Relaxed structures: Pbcn CaB2O4(101) on P4/nbm BaAl2Te4(100)

2 cells of CaB2O4(101) on 2 of BaAl2Te4(100), with [010] along [010]; the film is strained by +2.4% and −0.1% in the plane and −1.3% along its normal. The learned potential PET-MAD placed the film on the substrate, for up to three pairs of terminations. DFT then relaxed up to 6 Å on each side of the interface, with the rest of the substrate held and the rest of the film rigid, and the same atoms of each slab alone.

The interface (20 Al, 56 B, 10 Ba, 28 Ca, 112 O and 40 Te atoms), relaxed in r2SCAN+rVV10:
266
Lattice="0 8.5429 0 -13.4352 0 0 0 0 53.76" pbc="T T F"
Te -11.756 2.79 6.796
Te -5.039 2.79 6.796
Te -8.393 5.761 6.795
Te -1.676 5.761 6.795
Al -10.075 4.275 8.183
Al -6.718 4.273 8.156
Al -3.358 4.275 8.183
Al -0.001 4.273 8.156
Ba -6.72 0 8.405
Ba -0.002 0 8.405
Te -8.398 2.844 9.64
Te -1.681 2.844 9.64
Te -11.755 5.702 9.64
Te -5.037 5.702 9.64
Te -11.742 1.444 11.108
Te -5.024 1.444 11.108
Te -8.409 7.101 11.105
Te -1.692 7.101 11.105
Al -10.076 0 12.53
Al -6.718 0 12.53
Al -3.359 0 12.53
Al 0 0 12.53
Ba -6.718 4.271 12.53
Ba 0 4.271 12.53
Te -8.407 1.436 13.966
Te -1.69 1.436 13.966
Te -11.745 7.107 13.966
Te -5.028 7.107 13.966
Te -11.745 2.836 15.366
Te -5.028 2.836 15.366
Te -8.407 5.707 15.366
Te -1.69 5.707 15.366
Ba -6.718 0 16.801
Ba 0 0 16.801
Al -10.076 4.271 16.801
Al -6.718 4.271 16.801
Al -3.359 4.271 16.801
Al 0 4.271 16.801
Te -8.407 2.836 18.237
Te -1.69 2.836 18.237
Te -11.745 5.707 18.237
Te -5.028 5.707 18.237
Te -11.745 1.436 19.637
Te -5.028 1.436 19.637
Te -8.407 7.107 19.637
Te -1.69 7.107 19.637
Al -10.076 0 21.073
Al -6.718 0 21.073
Al -3.359 0 21.073
Al 0 0 21.073
Ba -6.718 4.271 21.073
Ba 0 4.271 21.073
Te -8.409 1.447 22.497
Te -1.689 1.405 22.506
Te -11.736 7.132 22.525
Te -5.026 7.086 22.49
Te -5.085 2.89 23.809
Te -8.471 5.619 23.975
Te -1.448 5.901 24.038
Te -11.803 2.559 24.064
Al -3.376 4.461 25.044
Ba -6.712 8.54 25.185
Al -9.966 3.919 25.331
Al -0.001 4.124 25.42
Al -6.718 4.25 25.366
Te -2.004 2.756 26.343
Ba -0.044 8.303 26.482
Te -5.012 5.854 26.572
Te -8.211 2.68 26.886
Te -11.522 5.178 26.976
O -1.782 0.348 28.497
O -13.245 1.591 28.492
O -0.12 6.743 28.644
B -1.1 1.544 28.843
B -1.22 6.062 28.958
O -2.465 6.704 29.134
O -1.159 4.692 29.193
O -6.157 0.126 29.315
B -2.6 8.106 29.285
O -1.822 2.432 29.628
B -2.134 3.801 29.624
O -5.974 4.215 29.722
Ca -4.849 2.034 29.832
Ca -4.78 6.134 29.772
Ca -11.639 2.25 29.859
Ca -11.693 6.38 29.901
B -7.173 8.184 29.983
O -3.521 0.005 30.13
O -3.316 4.145 30.142
O -7.277 6.781 30.186
B -7.103 3.857 30.279
O -7.258 2.482 30.543
O -8.229 0.35 30.601
B -8.376 6.032 30.58
B -8.407 1.732 30.666
O -8.158 4.655 30.732
O -9.636 2.184 30.937
O -9.607 6.466 30.873
O -11.901 8.45 30.927
O -11.926 4.194 30.996
B -13.068 0.319 31.438
B -13.089 4.585 31.543
O -13.216 1.703 31.574
O -13.253 5.971 31.613
O -0.732 8.114 31.826
O -0.689 3.826 32.035
O -4.635 1.974 32.111
B -0.836 2.433 32.127
O -4.65 6.206 32.068
B -0.869 6.746 32.091
Ca -9.961 8.365 32.331
Ca -3.276 0.027 32.4
Ca -9.944 4.112 32.379
Ca -3.303 4.272 32.426
O -1.936 6.333 32.748
O -1.895 1.978 32.77
B -5.654 2.391 32.848
B -5.661 6.656 32.793
O -5.755 8.04 32.991
O -5.745 3.77 33.083
B -6.862 0.244 33.371
B -6.861 4.525 33.406
O -6.653 5.91 33.424
O -6.636 1.625 33.461
O -10.408 2.155 33.687
O -8.071 4.09 33.736
O -10.411 6.421 33.669
O -8.076 8.351 33.686
O -11.836 0.347 34.052
B -11.601 1.729 34.088
O -11.836 4.618 34.052
B -11.601 6 34.088
O -12.7 2.472 34.499
O -12.7 6.744 34.499
O -3.128 0.021 34.719
B -12.808 3.855 34.691
O -3.128 4.293 34.719
B -12.808 8.127 34.691
Ca -1.757 1.976 35.066
Ca -8.485 2.154 35.07
Ca -1.757 6.247 35.066
Ca -8.485 6.425 35.07
O -0.396 0.008 35.422
B -4.155 3.857 35.44
O -0.396 4.28 35.422
B -4.155 8.129 35.44
O -4.277 2.475 35.627
O -4.277 6.746 35.627
B -5.368 1.719 36.044
B -5.368 5.99 36.044
O -5.137 0.337 36.073
O -5.137 4.609 36.073
O -6.564 2.138 36.435
O -8.949 4.127 36.373
O -6.564 6.41 36.435
O -8.949 8.398 36.373
O -10.375 1.663 36.729
O -10.375 5.934 36.729
B -10.144 0.28 36.759
B -10.144 4.552 36.759
O -11.236 3.796 37.174
O -11.236 8.068 37.174
O -1.682 1.99 37.378
B -11.357 2.413 37.362
O -1.682 6.261 37.378
B -11.357 6.685 37.362
Ca -0.315 0.025 37.736
Ca -7.028 4.122 37.731
Ca -0.315 4.296 37.736
Ca -7.028 8.394 37.731
O -12.385 1.979 38.082
B -2.703 2.413 38.111
O -12.385 6.25 38.082
B -2.703 6.684 38.111
O -2.81 3.796 38.305
O -2.81 8.067 38.305
B -3.909 0.272 38.713
O -3.681 1.656 38.747
B -3.909 4.543 38.713
O -3.681 5.927 38.747
O -7.496 2.154 39.049
O -7.496 6.426 39.049
O -5.106 4.113 39.088
O -5.106 8.385 39.088
O -8.931 0.347 39.386
B -8.696 1.729 39.422
O -8.931 4.618 39.386
B -8.696 6 39.422
O -9.795 2.472 39.833
O -9.795 6.744 39.833
B -9.903 3.855 40.025
B -9.903 8.127 40.025
O -0.223 0.021 40.053
O -0.223 4.293 40.053
Ca -12.287 1.976 40.4
Ca -5.58 2.154 40.404
Ca -12.287 6.247 40.4
Ca -5.58 6.425 40.404
O -10.926 0.008 40.757
B -1.25 3.857 40.774
O -10.926 4.28 40.757
B -1.25 8.129 40.774
O -1.373 2.475 40.961
O -1.373 6.746 40.961
O -2.232 0.337 41.407
B -2.463 1.719 41.378
O -2.232 4.609 41.407
B -2.463 5.99 41.378
O -5.977 4.107 41.743
O -5.977 8.378 41.743
O -3.651 2.138 41.805
O -3.651 6.41 41.805
B -7.182 0.272 42.096
O -7.39 1.655 42.059
B -7.182 4.543 42.096
O -7.39 5.927 42.059
O -8.287 3.792 42.455
O -8.287 8.064 42.455
O -12.098 2.029 42.694
B -8.383 2.412 42.674
O -12.098 6.3 42.694
B -8.383 6.683 42.674
Ca -10.764 0.019 43.087
Ca -4.118 4.104 43.121
Ca -10.764 4.29 43.087
Ca -4.118 8.376 43.121
B -13.18 2.459 43.311
B -13.18 6.73 43.311
O -9.405 1.979 43.391
O -9.405 6.25 43.391
O -13.327 3.835 43.5
O -13.327 8.107 43.5
O -0.808 1.7 43.774
O -0.808 5.971 43.774
B -0.96 0.322 43.917
B -0.96 4.593 43.917
O -2.124 4.209 44.461
O -2.124 8.481 44.461
O -4.438 2.209 44.616
O -4.438 6.48 44.616
O -5.892 0.394 44.812
O -5.892 4.666 44.812
B -5.677 1.774 44.875
B -5.677 6.045 44.875
O -6.796 2.527 45.161
O -6.796 6.798 45.161
O -10.708 4.259 45.341
O -10.708 8.531 45.341
B -6.956 3.915 45.356
B -6.956 8.186 45.356
Ca -2.294 2.17 45.499
Ca -2.294 6.441 45.499
Ca -9.331 1.994 45.678
Ca -9.331 6.266 45.678
O -8.047 0.057 45.947
O -8.047 4.328 45.947
B -11.595 3.848 46.272
B -11.595 8.12 46.272
O -11.579 2.477 46.579
O -11.579 6.749 46.579
O -0.547 2.14 46.709
O -0.547 6.411 46.709
B -12.747 1.692 46.778
B -12.747 5.964 46.778
O -12.466 0.348 46.968
O -12.466 4.619 46.968

The strained slab of Pbcn CaB2O4(101) alone (56 B, 28 Ca and 112 O atoms), relaxed in r2SCAN+rVV10:
196
Lattice="0 8.5429 0 -13.4352 0 0 0 0 32" pbc="T T F"
O -1.705 0.383 6.736
B -1.35 1.698 7.033
O -1.476 4.649 7.033
B -1.278 6.021 7.134
O -0.1 2.088 7.154
O -0.069 6.538 7.19
O -2.481 2.525 7.274
O -2.487 6.759 7.255
B -2.49 8.145 7.523
B -2.424 3.883 7.635
O -5.989 0.039 7.915
O -6.001 4.307 7.892
Ca -4.72 1.994 8.165
Ca -4.724 6.246 8.174
Ca -11.756 2.117 8.308
Ca -11.723 6.41 8.337
O -3.313 0.015 8.508
B -7.082 3.893 8.502
O -3.338 4.29 8.536
B -7.074 8.168 8.518
O -7.241 2.503 8.694
O -7.229 6.777 8.716
B -8.363 1.752 8.983
B -8.35 6.025 9.001
O -8.143 0.371 9.055
O -8.141 4.643 9.052
O -9.603 2.186 9.237
O -11.922 4.169 9.347
O -9.588 6.459 9.267
O -11.905 8.445 9.386
B -13.066 0.294 9.935
B -13.078 4.563 9.908
O -13.212 1.674 10.074
O -13.215 5.942 10.066
O -0.711 3.809 10.337
O -0.698 8.082 10.361
O -4.635 1.959 10.45
B -0.849 2.432 10.53
O -4.632 6.235 10.46
B -0.844 6.703 10.535
Ca -9.931 4.082 10.72
Ca -9.924 8.363 10.736
Ca -3.264 0.003 10.764
Ca -3.271 4.278 10.781
O -1.932 2.003 11.147
O -1.929 6.272 11.148
B -5.649 2.391 11.181
B -5.649 6.663 11.189
O -5.744 3.772 11.4
O -5.742 8.043 11.412
B -6.85 0.251 11.765
O -6.639 1.636 11.804
B -6.855 4.521 11.757
O -6.641 5.905 11.805
O -10.393 2.133 12.052
O -8.063 4.084 12.094
O -10.393 6.406 12.055
O -8.058 8.359 12.107
O -11.818 0.328 12.435
O -11.818 4.599 12.435
B -11.582 1.71 12.47
B -11.582 5.981 12.47
O -12.681 2.453 12.882
O -12.681 6.725 12.882
O -3.109 0.002 13.102
B -12.789 3.837 13.073
O -3.109 4.274 13.102
B -12.789 8.108 13.073
Ca -1.738 1.957 13.449
Ca -1.738 6.228 13.449
Ca -8.466 2.135 13.453
Ca -8.466 6.406 13.453
B -4.136 3.839 13.823
O -0.377 4.261 13.805
B -4.136 8.11 13.823
O -0.377 8.533 13.805
O -4.259 2.456 14.009
O -4.259 6.727 14.009
B -5.35 1.7 14.427
B -5.35 5.972 14.427
O -5.118 0.319 14.456
O -5.118 4.59 14.456
O -6.545 2.12 14.817
O -8.93 4.108 14.755
O -6.545 6.391 14.817
O -8.93 8.379 14.755
B -10.126 0.261 15.141
O -10.357 1.644 15.111
B -10.126 4.533 15.141
O -10.357 5.915 15.111
O -11.218 3.778 15.557
O -11.218 8.049 15.557
B -11.339 2.395 15.745
B -11.339 6.666 15.745
O -1.663 1.971 15.76
O -1.663 6.243 15.76
Ca -0.296 0.006 16.119
Ca -7.009 4.104 16.113
Ca -0.296 4.277 16.119
Ca -7.009 8.375 16.113
O -12.366 1.96 16.465
B -2.685 2.394 16.494
O -12.366 6.232 16.465
B -2.685 6.665 16.494
O -2.792 3.777 16.688
O -2.792 8.048 16.688
B -3.891 0.253 17.095
O -3.662 1.637 17.13
B -3.891 4.525 17.095
O -3.662 5.909 17.13
O -7.478 2.136 17.431
O -7.478 6.407 17.431
O -5.088 4.095 17.47
O -5.088 8.366 17.47
O -8.913 0.328 17.769
B -8.677 1.71 17.804
O -8.913 4.599 17.769
B -8.677 5.981 17.804
O -9.776 2.453 18.216
O -9.776 6.725 18.216
O -0.204 0.002 18.436
B -9.884 3.837 18.407
O -0.204 4.274 18.436
B -9.884 8.108 18.407
Ca -12.269 1.957 18.783
Ca -5.561 2.135 18.787
Ca -12.269 6.228 18.783
Ca -5.561 6.406 18.787
O -10.908 4.261 19.139
O -10.908 8.533 19.139
B -1.231 3.839 19.157
B -1.231 8.11 19.157
O -1.354 2.456 19.343
O -1.354 6.727 19.343
O -2.213 0.319 19.79
B -2.445 1.7 19.76
O -2.213 4.59 19.79
B -2.445 5.972 19.76
O -5.958 4.088 20.125
O -5.958 8.359 20.125
O -3.633 2.12 20.188
O -3.633 6.391 20.188
O -7.372 1.637 20.442
O -7.372 5.908 20.442
B -7.163 0.253 20.478
B -7.163 4.525 20.478
O -8.268 3.774 20.837
O -8.268 8.045 20.837
O -12.08 2.01 21.076
B -8.365 2.393 21.056
O -12.08 6.282 21.076
B -8.365 6.665 21.056
Ca -10.745 0 21.469
Ca -4.099 4.086 21.504
Ca -10.745 4.272 21.469
Ca -4.099 8.357 21.504
B -13.161 2.44 21.694
B -13.161 6.712 21.694
O -9.387 1.96 21.773
O -9.387 6.232 21.773
O -13.309 3.816 21.883
O -13.309 8.088 21.883
O -0.789 1.681 22.156
O -0.789 5.952 22.156
B -0.941 0.303 22.3
B -0.941 4.574 22.3
O -2.106 4.191 22.844
O -2.106 8.462 22.844
O -4.419 2.19 22.998
O -4.419 6.462 22.998
O -5.873 0.376 23.195
O -5.873 4.647 23.195
B -5.659 1.755 23.258
B -5.659 6.027 23.258
O -6.777 2.508 23.544
O -6.777 6.78 23.544
B -6.937 3.896 23.738
O -10.689 4.24 23.724
B -6.937 8.168 23.738
O -10.689 8.512 23.724
Ca -2.275 2.151 23.881
Ca -2.275 6.422 23.881
Ca -9.312 1.976 24.06
Ca -9.312 6.247 24.06
O -8.028 0.038 24.329
O -8.028 4.309 24.329
B -11.577 3.83 24.654
B -11.577 8.101 24.654
O -11.561 2.459 24.962
O -11.561 6.73 24.962
O -0.528 2.121 25.091
O -0.528 6.393 25.091
B -12.729 1.674 25.161
B -12.729 5.945 25.161
O -12.448 0.329 25.351
O -12.448 4.601 25.351
